Relaxed structures from a DFT study of the 180° domain wall on (11-20) in wurtzite Al0.833B0.167N

They can include metastable forms and reference structures, such as a clean host or a free molecule. Learned potentials proposed many of the starting structures, and made any amorphous part.

The alloy with the wall at one place (Al100B20N120), relaxed in r2SCAN+rVV10:
240
Lattice="9.6724 0 0 0 10.4847 0 -0.0286 2.5979 22.74" pbc="T T T"
N 7.502 8.037 0.554
N 5.059 4.439 0.74
Al 2.277 4.603 0.731
B 4.527 2.904 0.81
N 7.605 2.901 0.809
Al 9.46 2.853 0.842
N 0.374 4.615 0.807
Al 6.979 4.614 0.768
N 2.618 8.114 0.782
Al 4.565 8.157 0.791
Al 9.372 8.165 0.794
Al 7.076 9.825 0.803
Al 2.117 9.879 0.845
N 5.177 9.873 0.811
N 2.882 2.886 0.878
N 0.175 9.967 0.947
N 5.108 2.12 2.132
N 2.727 5.548 2.244
Al 7.032 7.307 2.228
Al 4.641 0.299 2.289
N 0.263 1.744 2.309
Al 2.167 1.945 2.315
Al 7.001 1.97 2.266
Al 4.584 5.488 2.271
N 7.531 5.526 2.276
Al 9.391 5.536 2.285
N 5.161 7.263 2.31
B 9.334 10.642 2.323
N 2.793 10.69 2.339
Al 2.087 7.272 2.353
N 0.188 7.366 2.432
N 7.677 10.636 2.437
N 0.209 9.77 3.615
B 9.375 8.238 3.7
Al 9.395 2.814 3.783
N 2.71 2.912 3.809
Al 4.581 2.911 3.794
N 7.528 2.873 3.798
N 0.29 4.593 3.764
Al 2.152 4.682 3.774
Al 6.988 4.651 3.818
Al 4.6 8.18 3.842
N 7.693 8.314 3.755
Al 2.091 9.808 3.796
N 5.406 9.901 3.793
B 7.065 9.87 3.791
N 5.113 4.693 3.877
N 2.718 8.059 3.934
N 0.433 7.409 5.108
Al 9.468 5.597 5.248
B 2.17 7.301 5.213
N 7.475 10.61 5.17
Al 9.364 10.655 5.224
N 0.279 1.936 5.304
Al 2.156 1.991 5.308
Al 6.996 1.962 5.314
N 7.577 5.58 5.304
N 2.632 5.747 5.256
Al 7.024 7.356 5.285
N 2.759 10.725 5.255
Al 4.627 10.716 5.349
N 5.136 2.025 5.368
Al 4.528 5.65 5.39
N 5.138 7.426 5.456
N 2.824 8.004 6.602
Al 9.466 8.12 6.744
Al 2.241 9.787 6.745
N 2.721 2.913 6.801
Al 9.44 2.874 6.828
N 0.325 4.659 6.777
Al 2.183 4.696 6.769
Al 6.978 4.669 6.841
B 4.472 8.005 6.756
N 7.61 8.117 6.842
Al 6.912 9.813 6.82
N 0.372 9.87 6.787
N 7.55 2.876 6.851
Al 4.578 2.967 6.919
N 5.077 4.79 6.976
N 4.982 9.72 6.983
N 4.964 7.213 8.07
Al 2.224 7.222 8.231
Al 2.317 1.947 8.329
N 2.909 5.506 8.263
Al 9.443 5.479 8.343
B 4.498 5.604 8.261
N 0.352 7.24 8.283
Al 6.898 7.199 8.294
B 4.398 10.268 8.303
N 2.918 10.614 8.307
Al 9.42 10.739 8.312
N 7.557 10.756 8.273
N 0.413 1.985 8.353
Al 6.929 2.014 8.411
N 7.584 5.471 8.381
N 5.099 2.164 8.482
N 5.032 9.866 9.613
N 4.998 5.141 9.702
Al 4.545 8.053 9.713
B 4.576 2.424 9.81
Al 2.425 4.549 9.781
N 0.479 4.595 9.83
N 2.698 8.098 9.799
Al 9.362 8.098 9.812
Al 6.935 9.916 9.797
N 3.047 2.754 9.867
Al 9.428 2.871 9.866
Al 6.802 4.612 9.856
N 7.457 8.115 9.865
N 0.28 9.864 9.886
Al 2.157 9.853 9.887
N 7.529 2.819 9.995
B 4.402 5.799 10.873
N 5.304 2.008 11.044
B 6.879 2.027 11.236
N 0.429 1.995 11.346
Al 9.4 5.434 11.345
N 2.96 5.548 11.275
N 5.033 7.106 11.308
Al 2.12 7.24 11.332
Al 4.589 10.784 11.277
N 7.456 10.884 11.344
Al 2.283 2.011 11.399
N 7.531 5.431 11.36
N 0.256 7.234 11.37
Al 6.938 7.165 11.413
N 2.722 10.718 11.431
Al 9.357 10.799 11.405
N 7.479 2.745 12.651
Al 9.378 2.822 12.791
N 0.405 4.533 12.811
Al 6.869 4.505 12.81
Al 2.363 4.659 12.827
Al 4.51 8.079 12.82
N 5.064 9.808 12.752
N 2.917 2.897 12.898
N 2.602 8.107 12.869
Al 9.354 8.14 12.904
Al 6.906 9.843 12.869
N 7.468 8.043 12.994
Al 2.166 9.877 13.023
N 5.028 4.379 13.06
N 0.209 9.979 13.088
B 4.403 3.101 13.247
Al 7.435 1.924 14.325
N 4.743 2.119 14.331
N 9.493 1.739 14.371
Al 0.373 5.483 14.394
N 7.147 5.684 14.372
B 7.698 7.199 14.428
Al 4.902 10.703 14.448
B 9.641 10.738 14.385
Al 2.84 1.906 14.483
N 2.262 5.548 14.46
Al 5.237 5.535 14.482
N 9.358 7.191 14.469
Al 2.795 7.29 14.514
N 4.641 7.266 14.481
N 6.877 10.71 14.484
N 2.791 10.568 14.62
N 7.143 8.006 15.736
N 9.449 9.979 15.677
Al 0.36 2.769 15.881
N 2.244 2.83 15.938
N 7.117 2.867 15.896
Al 2.827 4.606 15.939
N 9.511 4.552 15.887
Al 7.654 4.663 15.883
Al 0.405 8.2 15.855
Al 7.554 9.822 15.906
Al 5.267 2.834 15.959
N 4.693 4.616 16.026
Al 5.268 8.146 15.968
N 2.316 8.325 15.996
B 2.943 9.851 16.022
N 4.632 9.899 16.191
N 2.261 10.573 17.301
Al 0.368 10.683 17.331
Al 0.397 5.51 17.394
N 2.27 5.55 17.426
Al 7.628 7.295 17.403
N 9.507 7.294 17.387
Al 2.861 12.355 17.423
N 9.474 12.422 17.433
Al 5.265 5.537 17.534
N 7.122 5.515 17.452
Al 2.876 7.308 17.514
B 5.266 10.582 17.503
N 4.758 12.213 17.454
Al 7.595 12.386 17.453
N 4.776 7.36 17.617
N 6.941 10.57 17.596
N 4.76 9.771 18.82
N 9.231 9.819 18.832
Al 0.401 2.849 18.935
N 2.28 2.853 18.924
N 9.543 4.628 18.945
Al 0.377 8.122 18.939
B 5.263 8.227 18.872
N 6.929 8.297 18.906
Al 2.878 9.791 18.904
B 7.571 9.791 18.93
Al 5.234 2.793 18.956
N 7.095 2.841 18.966
N 4.678 4.574 19.003
Al 7.662 4.626 18.975
Al 2.823 4.653 18.952
N 2.261 8.041 19.111
N 4.56 7.398 20.265
Al 0.464 5.565 20.44
B 2.863 7.307 20.389
N 9.415 7.254 20.415
Al 7.575 7.372 20.43
N 7.21 10.529 20.448
Al 5.324 10.643 20.431
Al 0.258 10.678 20.385
N 2.156 10.701 20.371
Al 5.16 5.599 20.485
N 7.028 5.594 20.452
N 2.364 5.714 20.459
Al 2.801 12.446 20.477
N 4.683 12.421 20.499
Al 7.651 12.389 20.476
N 9.5 12.462 20.476
N 2.316 8 21.755
Al 7.631 4.654 21.919
N 9.548 4.663 21.92
Al 0.379 8.079 21.905
Al 5.144 8.134 21.897
Al 2.754 9.803 21.876
B 7.71 9.776 21.909
N 9.365 9.792 21.926
N 4.607 9.859 21.931
Al 0.323 2.912 21.986
N 2.236 2.908 21.971
Al 5.23 2.939 21.981
N 7.129 2.891 21.952
Al 2.839 4.67 21.97
N 7.085 8.315 21.971
N 4.723 4.738 22.118
